Relaxed crystal structures

GaS (P63/mmc), relaxed in PBE:
{"group": "P6_3/mmc", "cell": {"a": 3.63, "c": 17.777}, "sites": [["Ga", "4f", "1/3", "2/3", 0.1805], ["S", "4f", "1/3", "2/3", 0.6196]]}

GaSBr (P63), relaxed in PBE:
{"group": "P6_3", "cell": {"a": 11.189, "c": 6.143}, "sites": [["Ga", "6c", 0.2181, 0.0622, 0.25], ["S", "6c", 0.2255, 0.0643, 0.6327], ["Br", "6c", 0.4379, 0.1247, 0.1366]]}

Ga3S3Br2Cl (P21), relaxed in PBE:
{"group": "P2_1", "cell": {"a": 11.045, "b": 6.134, "c": 11.153, "beta": 120.29}, "sites": [["Ga", "2a", 0.0653, 0.25, 0.2205], ["Ga", "2a", 0.1584, 0.25, -0.0621], ["Ga", "2a", -0.2196, 0.2512, -0.1553], ["S", "2a", 0.0658, 0.6334, 0.2266], ["S", "2a", 0.1621, 0.6333, -0.0654], ["S", "2a", -0.2306, 0.6332, -0.1631], ["Br", "2a", 0.1298, 0.1372, 0.4415], ["Br", "2a", 0.3173, 0.137, -0.125], ["Cl", "2a", -0.4277, 0.1372, -0.302]]}

GaSBr (P42), relaxed in PBE:
{"group": "P4_2", "cell": {"a": 8.319, "c": 6.057}, "sites": [["Ga", "4d", 0.1499, 0.0993, 0.25], ["S", "4d", 0.171, 0.1133, 0.6377], ["Br", "4d", 0.367, 0.2456, 0.1285]]}

CsGaS2 (I-42d), relaxed in PBE:
{"group": "I-42d", "cell": {"a": 7.307, "c": 8.874}, "sites": [["Ga", "4a", 0, 0, 0], ["Cs", "4b", 0, 0, 0.5], ["S", "8d", 0.1263, 0.25, 0.125]]}

CsRbGa2S4 (C2), relaxed in PBE:
{"group": "C2", "cell": {"a": 7.747, "b": 12.074, "c": 5.977, "beta": 114.04}, "sites": [["Cs", "2a", 0, 0.357, 0], ["Rb", "2b", 0, 0.6417, 0.5], ["Ga", "2a", 0, -0.0044, 0], ["Ga", "2b", 0, 0.0046, 0.5], ["S", "4c", 0.1799, 0.101, 0.8523], ["S", "4c", 0.8205, 0.899, 0.6478]]}
